Relaxed structures from a DFT study of the aqueous cleavage of the Si-N bond of Si(NH2)3-NHSi(OH)3 (a cluster model of silicon nitride) by F⁻; 3 further explicit waters

They can include metastable forms and fragments. Learned potentials proposed many of the starting structures.

The reactants' complex (1 F, 16 H, 4 N, 6 O and 2 Si atoms, charge -1, singlet), relaxed in B3LYP-D4 in a continuum of water:
29
pbc="F F F"
N -0.639 -1.07 2.226
Si 0.384 0.005 1.32
N 1.524 -0.963 0.447
N 1.347 1.204 2.107
N -0.726 0.871 0.324
Si -2.135 0.311 -0.479
O -2.289 -1.276 -0.038
O -3.484 1.179 -0.089
O -2.093 0.459 -2.095
F -0.037 -0.445 -3.222
O 2.259 2.725 -0.237
O -0.337 -2.658 -1.779
O 2.08 0.47 -1.941
H -1.291 -0.655 2.894
H -0.194 -1.88 2.659
H 1.158 -1.805 0
H 2.401 -1.191 0.918
H 2.179 0.887 2.606
H -0.401 1.794 0.03
H 1.291 0.192 -2.475
H -1.267 0.111 -2.574
H -3.684 1.289 0.852
H -1.826 -1.464 0.823
H 0.857 1.885 2.688
H 1.999 2.263 0.594
H -1.042 -2.355 -1.176
H 2.171 2.031 -0.927
H -0.172 -1.871 -2.357
H 1.968 -0.045 -1.101

The products' complex (1 F, 16 H, 4 N, 6 O and 2 Si atoms, charge -1, singlet), relaxed in B3LYP-D4 in a continuum of water:
29
pbc="F F F"
N -3.785 -0.67 -0.976
Si -2.296 0.116 -0.637
N -1.189 0.743 -1.848
N -3.279 1.871 -0.67
N 0.706 -0.076 1.764
Si 1.73 -0.129 0.34
O 1.276 -1.533 -0.435
O 1.275 1.176 -0.575
O 3.296 -0.123 0.6
F -1.45 -1.407 -0.646
O -1.882 0.487 0.933
O 4.919 -1.572 -0.867
O 4.228 -0.63 2.999
H 0.309 -1.614 -0.567
H -3.851 -1.681 -1.042
H -0.818 0.049 -2.496
H -1.457 1.568 -2.382
H -2.638 2.654 -0.51
H -3.978 1.919 0.078
H 0.769 -0.9 2.365
H -3.77 2.062 -1.548
H 0.379 1.103 -1.011
H -4.688 -0.214 -1.048
H 0.844 0.744 2.358
H -0.981 0.183 1.242
H 4.588 -2.48 -0.814
H 4.272 -1.03 -0.313
H 3.843 -0.426 2.087
H 3.631 -0.191 3.621

An intermediate (1 F, 16 H, 4 N, 6 O and 2 Si atoms, charge -1, singlet), relaxed in B3LYP-D4 in a continuum of water:
29
pbc="F F F"
N -0.882 -0.829 -3.176
Si -0.894 -0.919 -1.445
N -0.257 0.978 -1.393
N -2.301 -0.423 -0.499
N 0.526 -1.402 -0.536
Si 1.288 -0.801 0.89
O 0.672 -1.542 2.25
O 2.849 -1.395 0.95
O 1.196 0.794 0.971
F -1.489 -2.549 -1.523
O -1.911 -0.513 2.281
O 3.011 2.276 -0.229
O -0.567 1.935 2.511
H -1.031 -1.663 -3.735
H -0.421 -0.097 -3.706
H -0.978 1.68 -1.577
H 0.488 1.138 -2.076
H -2.635 0.535 -0.604
H -3.103 -1.046 -0.587
H 0.647 -2.414 -0.606
H -0.277 -1.306 2.381
H 3.415 -1.157 0.202
H 0.172 1.163 -0.463
H -2.05 -0.503 1.29
H -1.558 0.386 2.473
H 3.749 2.364 0.39
H 2.338 1.702 0.251
H 0.158 1.511 1.943
H -0.155 2.097 3.372

An intermediate (1 F, 16 H, 4 N, 6 O and 2 Si atoms, charge -1, singlet), relaxed in B3LYP-D4 in a continuum of water:
29
pbc="F F F"
N 0.661 -1.71 1.018
Si -0.255 -0.964 -0.415
N -1.45 -2.259 -0.484
N 1.218 -0.865 -1.398
N -0.711 0.485 0.505
Si 0.205 1.416 1.615
O 1.308 0.425 2.296
O 0.905 2.738 0.919
O -0.741 2.162 2.755
F -1.133 -0.237 -1.841
O -0.286 2.168 -2.777
O -2.987 -1.153 1.637
O 2.107 1.734 -1.315
H 0.036 -2.166 1.687
H 1.349 -2.417 0.754
H -1.162 -3.178 -0.152
H -1.998 -2.356 -1.337
H 1.075 -0.915 -2.406
H 1.981 -1.492 -1.148
H -1.369 1.063 -0.019
H 1.193 -0.526 1.837
H 1.424 2.503 0.112
H -1.254 1.581 3.335
H 0.605 2.19 -2.372
H -0.646 1.309 -2.465
H -2.385 -0.384 1.625
H -2.597 -1.682 0.892
H 1.859 0.752 -1.317
H 3.048 1.779 -1.542

An intermediate (1 F, 16 H, 4 N, 6 O and 2 Si atoms, charge -1, singlet), relaxed in B3LYP-D4 in a continuum of water:
29
pbc="F F F"
N -1.522 -2.033 1.939
Si -1.616 -0.525 1.138
N 0.134 -0.01 1.884
N -2.273 0.992 1.676
N -0.806 -0.389 -0.525
Si -0.335 1.327 -1.157
O 0.004 1.189 -2.697
O 0.785 1.797 -0.121
O -1.783 2.135 -0.946
F -3.09 -0.939 0.377
O 1.773 -1.79 -0.13
O 2.438 0.7 -3.422
O 3.04 0.555 -0.686
H -2.274 -2.714 1.889
H -0.795 -2.298 2.596
H 0.094 0.258 2.871
H 0.829 -0.758 1.803
H -3.285 1.058 1.755
H -1.828 1.523 2.421
H -1.418 -0.828 -1.22
H 1.467 0.878 -3.152
H 0.502 0.797 1.324
H -2.099 2.012 -0.021
H 0.062 -0.958 -0.523
H 2.034 -2.462 -0.776
H 2.428 -0.17 -3.849
H 2.322 -0.991 -0.35
H 3.003 0.57 -1.67
H 2.211 1.076 -0.43

An intermediate (1 F, 16 H, 4 N, 6 O and 2 Si atoms, charge -1, singlet), relaxed in B3LYP-D4 in a continuum of water:
29
pbc="F F F"
N 2.323 1.282 -0.834
Si 1.56 0.791 0.689
N 1.204 1.998 1.87
N 0.992 -0.852 0.834
N -0.259 1.252 -0.201
Si -0.785 0.355 -1.683
O -1.426 -1.019 -1.24
O -1.817 1.346 -2.522
O 0.568 0.289 -2.605
F 3.053 0.395 1.44
O -0.246 -3.358 -1.629
O -1.071 -0.882 2.817
O -3.033 -1.17 0.832
H 3.336 1.163 -0.838
H -1.814 -1.002 2.182
H 0.283 2.398 2.015
H 1.772 2.054 2.711
H 0.296 -1.22 0.187
H 1.696 -1.56 1.028
H -0.24 2.26 -0.387
H 2.135 2.249 -1.107
H -2.757 1.28 -2.297
H 1.383 0.57 -2.072
H -3.44 -2.048 0.804
H 0.649 -3.254 -1.275
H -0.676 -2.462 -1.492
H -0.277 -0.86 2.225
H -2.435 -1.129 0.021
H -0.973 1.135 0.526

A reactant or product on its own (10 H, 4 N, 3 O and 2 Si atoms, singlet), relaxed in B3LYP-D4 in a continuum of water:
19
pbc="F F F"
N 1.763 0.544 -0.023
Si 0.599 -0.499 -0.801
N 1.104 -2.065 -0.318
N 0.44 -0.569 -2.503
N -0.921 0.136 -0.244
Si -1.335 0.807 1.272
O -2.406 -0.082 2.153
O -2.198 2.204 1.144
O 0.063 1.005 2.107
H 2.72 0.196 0.034
H 1.791 1.512 -0.347
H 1.429 -2.224 0.634
H 0.61 -2.883 -0.667
H 1.165 -1.007 -3.067
H -0.014 0.184 -3.014
H -1.711 -0.051 -0.864
H -2.151 -0.99 2.373
H -1.815 2.913 0.607
H 0.865 0.871 1.525
